Relaxed point defects in SnO2 (P42/mnm)

Each is one defect in a periodic cell, named by the atoms that it adds and removes. Nearby atoms may have rearranged, and its site needn't be the most stable one. Unless it was free, the lattice is the bulk crystal's, which may come from another functional.

One interstitial Au atom (AuO48Sn24, charge +3), loosely relaxed in r2SCAN:
73
Lattice="9.52 0 0 0 9.52 0 0 0 9.6024" pbc="T T T"
Au 2.378 0.008 0.002
O 6.407 1.448 0.003
O 1.293 1.65 0.012
O 3.303 3.338 0.01
Sn 4.789 4.767 0.006
O 6.201 6.219 0.006
Sn 9.158 0.044 0.081
O 3.701 0.859 1.36
Sn 7.144 2.47 1.633
O 5.666 3.846 1.602
O 0.898 3.925 1.623
O 3.807 5.646 1.61
O 8.598 5.709 1.601
Sn 7.116 7.091 1.648
O 0.744 8.482 1.591
O 5.677 8.595 1.619
O 8.569 0.998 1.707
Sn 2.366 2.58 1.653
Sn 2.291 6.996 1.665
O 1.497 1.442 3.138
O 6.131 1.47 3.15
O 3.234 8.092 3.139
O 3.348 3.303 3.233
O 8.038 3.329 3.228
Sn 4.774 4.786 3.224
Sn 9.466 4.783 3.24
O 6.212 6.225 3.233
O 8.038 8.095 3.211
Sn 0.018 9.509 3.233
Sn 4.731 9.489 3.196
O 1.429 6.194 3.284
O 3.794 0.901 4.764
O 8.622 0.95 4.804
Sn 7.112 2.349 4.783
Sn 2.351 2.361 4.788
O 0.901 3.805 4.794
O 5.694 3.827 4.785
O 3.853 5.732 4.81
O 8.582 5.71 4.819
Sn 2.404 7.178 4.815
Sn 7.162 7.185 4.819
O 0.959 8.636 4.837
O 5.653 8.586 4.797
O 3.327 3.34 6.321
Sn 0.021 0.047 6.406
Sn 4.738 0.029 6.367
O 6.237 1.441 6.392
O 8.065 3.31 6.37
Sn 4.809 4.754 6.365
Sn 9.5 4.753 6.381
O 1.408 6.235 6.371
O 6.238 6.207 6.374
O 1.52 1.443 6.464
O 3.258 8.097 6.464
O 8.141 8.068 6.451
Sn 2.464 2.537 7.939
Sn 2.392 6.963 7.95
O 5.704 8.538 7.893
O 8.6 0.943 7.984
O 4.01 1.05 8.011
Sn 7.159 2.444 7.955
O 5.681 3.83 8.001
O 0.95 3.891 7.992
O 3.859 5.617 7.981
O 8.611 5.694 8.002
Sn 7.13 7.068 7.968
O 1.054 8.68 8.243
Sn 5.119 9.491 9.522
O 8.078 3.318 9.596
Sn 9.488 4.772 9.596
O 1.456 6.199 9.591
O 3.463 7.89 9.593
O 7.862 8.092 9.599

One interstitial Au atom (AuO48Sn24, charge +4, atomic moments summing to 0.9 μB), relaxed in r2SCAN:
73
Lattice="9.52 0 0 0 9.52 0 0 0 9.6024" pbc="T T T"
Au 2.378 0.009 0
Sn 9.107 0.099 0.031
O 6.397 1.446 0.001
O 1.288 1.643 0.006
O 3.311 3.329 0.003
Sn 4.8 4.766 0.001
O 6.187 6.244 0.002
O 7.879 8.093 0
O 3.707 0.836 1.351
O 0.907 8.615 1.481
Sn 7.137 2.473 1.643
O 0.913 3.929 1.617
O 5.68 3.857 1.6
O 3.826 5.622 1.613
O 8.594 5.692 1.601
Sn 7.129 7.074 1.647
O 8.56 0.986 1.701
Sn 2.387 2.594 1.656
Sn 2.336 6.958 1.663
O 5.701 8.576 1.668
O 1.503 1.461 3.133
O 3.244 8.077 3.138
Sn 0.029 0.03 3.228
O 6.113 1.474 3.152
O 3.374 3.292 3.239
O 8.041 3.308 3.239
Sn 4.797 4.782 3.232
Sn 9.467 4.765 3.238
O 6.222 6.238 3.24
O 8.123 8.071 3.174
Sn 4.729 9.483 3.22
O 1.393 6.23 3.262
O 3.778 0.876 4.787
O 8.589 0.938 4.801
Sn 7.085 2.339 4.795
Sn 2.364 2.367 4.793
O 0.919 3.818 4.799
O 5.696 3.834 4.795
O 3.835 5.72 4.804
O 8.578 5.702 4.807
Sn 2.389 7.171 4.81
Sn 7.189 7.196 4.808
O 5.686 8.598 4.801
O 0.976 8.661 4.814
O 3.362 3.308 6.34
Sn 0.026 0.052 6.383
O 6.152 1.464 6.429
O 8.054 3.298 6.362
Sn 4.808 4.772 6.365
Sn 9.477 4.754 6.371
O 1.381 6.244 6.364
O 6.234 6.229 6.365
O 8.163 8.063 6.45
Sn 4.726 9.507 6.374
O 1.511 1.459 6.465
O 3.251 8.077 6.468
O 8.575 0.96 7.935
Sn 2.42 2.58 7.939
Sn 2.369 6.944 7.945
O 5.714 8.552 7.902
Sn 7.148 2.462 7.955
O 5.682 3.844 8.002
O 0.93 3.916 7.99
O 3.842 5.609 7.986
O 8.594 5.68 8.003
Sn 7.138 7.067 7.96
O 3.848 0.922 8.121
O 1.049 8.701 8.252
O 8.089 3.294 9.601
Sn 9.477 4.773 9.601
O 1.446 6.21 9.6
O 3.468 7.895 9.597
Sn 5.17 9.44 9.573

One interstitial Au atom (AuO96Sn48, charge +1), relaxed in r2SCAN:
145
Lattice="-9.52 -9.52 0 9.52 -9.52 0 0 -9.52 9.6024" pbc="T T T"
O 1.36 -17.47 0.001
O -1.444 -15.744 0
O 3.293 -15.705 -0.001
Sn 0 -14.28 0
O -3.314 -12.829 0
O 1.456 -12.836 0
O -5.957 -11.351 0
O -1.488 -10.953 0
O 3.306 -10.988 0
O 7.93 -11 0
Au -7.031 -9.662 0.005
Sn 9.285 -9.565 -0.001
Sn -0.001 -9.514 0
Sn 4.758 -9.53 0
Sn -4.488 -9.441 0
O 1.451 -8.058 0
O 6.244 -8.094 -0.001
O -3.152 -8.018 -0.001
O -1.449 -6.186 0
O 3.304 -6.22 0
Sn -4.749 -4.76 0
Sn -0.014 -4.766 0
Sn 4.753 -4.766 0
O -3.309 -3.334 0
O 1.439 -3.333 0
O -0.937 -18.107 1.62
Sn -2.39 -16.649 1.6
Sn 2.427 -16.562 1.647
O -3.833 -15.21 1.593
O 0.927 -15.189 1.608
O -5.712 -13.435 1.63
O -0.923 -13.36 1.596
O 3.832 -13.369 1.604
Sn -7.179 -12.027 1.648
Sn -2.374 -11.919 1.601
Sn 2.377 -11.906 1.597
Sn 7.104 -11.934 1.627
O -8.775 -10.597 1.612
O 0.917 -10.457 1.592
O 5.667 -10.463 1.605
O -3.809 -10.432 1.623
O -0.908 -8.58 1.606
O 3.839 -8.592 1.593
O -5.49 -8.393 1.642
Sn -2.336 -7.101 1.634
Sn 2.38 -7.141 1.599
O -3.833 -5.69 1.61
O 0.927 -5.674 1.609
O -0.928 -3.833 1.612
O -1.5 -20.486 3.216
Sn -0.005 -19.06 3.212
O -3.304 -17.59 3.194
O 1.499 -17.624 3.16
O -6.217 -15.754 3.208
O -1.454 -15.732 3.191
Sn -4.749 -14.312 3.212
Sn -0.005 -14.268 3.206
Sn 4.762 -14.274 3.212
O -3.312 -12.832 3.189
O 1.46 -12.825 3.203
O 6.207 -12.838 3.224
O -1.457 -10.98 3.195
O 3.306 -10.971 3.19
O -6.255 -10.949 3.156
Sn -4.758 -9.497 3.214
Sn 0.001 -9.531 3.193
Sn 4.758 -9.517 3.193
O -3.252 -8.079 3.219
O 1.451 -8.077 3.191
O -1.446 -6.204 3.23
Sn -0.007 -4.768 3.215
O 3.288 -15.688 3.259
O -8.065 -12.861 3.259
Sn -2.392 -21.419 4.817
Sn 2.401 -21.404 4.816
O 0.929 -19.971 4.807
O -0.9 -18.112 4.796
O 3.829 -18.117 4.809
Sn -2.369 -16.67 4.783
Sn 2.359 -16.682 4.813
O -3.827 -15.217 4.805
O 0.905 -15.23 4.789
O 5.693 -15.217 4.798
O -0.932 -13.35 4.797
O 8.588 -13.351 4.806
O -5.667 -13.336 4.787
O 3.853 -13.336 4.815
Sn -2.392 -11.899 4.785
Sn 2.401 -11.884 4.787
O -3.861 -10.455 4.795
O 0.929 -10.451 4.795
O 5.661 -10.454 4.806
O -0.899 -8.591 4.806
O 3.829 -8.597 4.793
Sn -2.369 -7.15 4.819
Sn 2.359 -7.162 4.789
O 0.905 -5.71 4.813
O -6.232 -15.689 6.344
O 1.455 -12.86 6.344
Sn -0.004 -23.788 6.396
O 1.46 -22.345 6.399
O -1.457 -20.499 6.408
O 3.306 -20.491 6.412
Sn 0.001 -19.051 6.409
Sn -4.758 -19.018 6.388
Sn 4.758 -19.037 6.409
O -3.253 -17.597 6.384
O 1.451 -17.597 6.411
O 6.216 -17.59 6.408
O 3.303 -15.754 6.394
O -1.446 -15.724 6.372
O 8.066 -15.731 6.411
Sn -4.758 -14.274 6.39
Sn -0.007 -14.287 6.387
Sn 4.77 -14.311 6.39
O -3.313 -12.837 6.378
O 6.208 -12.832 6.413
O -1.5 -10.965 6.385
O 3.266 -10.949 6.446
Sn -0.005 -9.541 6.39
O 1.499 -8.104 6.442
O 0.926 -24.71 7.995
O -0.923 -22.88 8.007
O 3.832 -22.889 7.998
Sn -2.374 -21.439 8.002
Sn 2.377 -21.426 8.005
O -3.809 -19.951 7.979
O 0.917 -19.977 8.011
O 5.667 -19.984 7.997
O -0.908 -18.1 7.996
O 3.839 -18.112 8.009
O 8.583 -18.106 7.981
O -5.494 -17.918 7.961
Sn 2.38 -16.661 8.003
Sn -7.094 -16.563 7.955
Sn -2.336 -16.62 7.968
Sn 7.13 -16.649 8.002
O -3.833 -15.21 7.991
O 0.927 -15.194 7.994
O 5.687 -15.209 8.009
O -0.928 -13.352 7.99
O 3.807 -13.435 7.973
Sn 2.34 -12.025 7.955
Sn -2.416 -11.934 7.975
O 0.744 -10.598 7.989

One interstitial Au atom (AuO96Sn48, charge +2, atomic moments summing to 0.9 μB), relaxed in r2SCAN:
145
Lattice="-9.52 -9.52 0 9.52 -9.52 0 0 -9.52 9.6024" pbc="T T T"
O 1.271 -17.364 0.002
O -1.44 -15.747 0
O 3.303 -15.716 0.002
Sn -0.007 -14.27 -0.001
O -3.319 -12.814 0
O 1.455 -12.832 0
O 3.312 -10.984 0
O 7.952 -11.02 0
O -1.52 -10.933 -0.001
Au -7.14 -9.52 0
Sn -0.009 -9.511 0
Sn 4.77 -9.528 0
Sn 9.211 -9.524 0.012
O 1.449 -8.055 0
O 6.281 -8.107 0.001
O -3.191 -8.02 0
O 3.306 -6.209 0
Sn -4.749 -4.752 0
Sn -0.009 -4.768 0
Sn 4.767 -4.771 0.001
O -3.305 -3.334 0.001
Sn -2.396 -16.631 1.609
O -3.835 -15.2 1.598
O 0.922 -15.155 1.617
O -5.686 -13.399 1.615
O -0.926 -13.356 1.596
O 3.825 -13.373 1.606
Sn -2.365 -11.924 1.608
Sn 2.376 -11.9 1.596
Sn 7.105 -11.943 1.627
O -8.71 -10.544 1.583
O -3.815 -10.451 1.638
O 0.911 -10.455 1.588
O 5.68 -10.464 1.605
O -0.919 -8.576 1.605
O 3.85 -8.585 1.588
O -5.611 -8.523 1.556
Sn -2.343 -7.097 1.625
Sn 2.385 -7.139 1.596
O -3.843 -5.693 1.607
O 0.934 -5.669 1.606
O -0.917 -3.831 1.61
O -0.947 -18.1 1.651
Sn 2.405 -16.516 1.654
Sn -7.178 -12.038 1.654
O -1.47 -20.492 3.201
Sn 0.008 -19.052 3.224
O -3.309 -17.581 3.199
O 1.497 -17.606 3.157
O -6.213 -15.74 3.201
O -1.457 -15.726 3.2
Sn -4.747 -14.296 3.215
Sn -0.015 -14.255 3.216
Sn 4.767 -14.268 3.211
O -3.303 -12.826 3.2
O 1.453 -12.816 3.204
O 6.214 -12.836 3.225
O -6.261 -10.955 3.156
O -1.45 -10.975 3.198
O 3.306 -10.967 3.188
Sn -4.772 -9.516 3.217
Sn 0.004 -9.523 3.188
Sn 4.76 -9.516 3.188
O -3.305 -8.067 3.192
O 1.456 -8.072 3.189
O -1.454 -6.212 3.226
Sn -0.008 -4.776 3.213
O 3.319 -15.716 3.255
O -8.075 -12.853 3.259
Sn -2.382 -21.41 4.81
Sn 2.396 -21.406 4.822
O 0.936 -19.961 4.809
O -0.907 -18.111 4.803
O 3.823 -18.124 4.804
Sn -2.377 -16.67 4.792
Sn 2.361 -16.677 4.82
O -3.827 -15.211 4.806
O 0.913 -15.221 4.789
O 5.692 -15.217 4.794
O -5.671 -13.334 4.791
O -0.931 -13.343 4.808
O 3.848 -13.339 4.812
O 8.588 -13.349 4.797
Sn -2.377 -11.883 4.794
Sn 2.4 -11.883 4.781
O -3.849 -10.446 4.801
O 0.938 -10.437 4.799
O 5.669 -10.45 4.799
O -0.909 -8.594 4.801
O 3.825 -8.599 4.793
Sn -2.382 -7.157 4.809
Sn 2.365 -7.154 4.781
O 0.912 -5.707 4.812
O -6.204 -15.706 6.344
O 1.442 -12.844 6.347
Sn -0.012 -23.784 6.387
O 1.453 -22.34 6.401
O -1.45 -20.499 6.403
O 3.305 -20.489 6.414
Sn -4.767 -19.028 6.378
Sn 0.001 -19.044 6.415
Sn 4.757 -19.037 6.414
O -3.289 -17.589 6.402
O 1.455 -17.593 6.414
O 6.211 -17.586 6.404
O -1.453 -15.724 6.377
O 3.307 -15.744 6.398
O 8.064 -15.734 6.402
Sn -4.75 -14.264 6.39
Sn -0.006 -14.293 6.391
Sn 4.776 -14.305 6.386
O -3.304 -12.829 6.376
O 6.218 -12.834 6.402
O -1.454 -10.973 6.411
O 3.264 -10.954 6.445
Sn 0.013 -9.524 6.386
O 1.502 -8.085 6.446
Sn -7.1 -16.521 7.948
Sn 2.357 -12.044 7.948
O 0.927 -24.682 7.987
O -0.925 -22.881 8.004
O 3.827 -22.891 7.997
Sn -2.363 -21.449 7.994
Sn 2.375 -21.421 8.007
O -3.812 -19.98 7.951
O 0.91 -19.975 8.014
O 5.68 -19.983 7.997
O -0.918 -18.095 7.997
O 3.849 -18.106 8.014
O 8.576 -18.109 7.964
O -5.569 -18.015 8.019
Sn 2.385 -16.66 8.005
Sn -2.344 -16.616 7.975
Sn 7.126 -16.636 7.994
O -3.842 -15.21 7.993
O 0.936 -15.187 7.996
O 5.686 -15.204 8.006
O 3.839 -13.406 7.985
O -0.915 -13.348 7.995
Sn -2.416 -11.942 7.978
O 0.852 -10.517 8.046
O -6.03 -20.716 9.6
Sn -4.45 -19.035 9.59
O -1.454 -15.705 9.601
O 1.458 -12.843 9.6
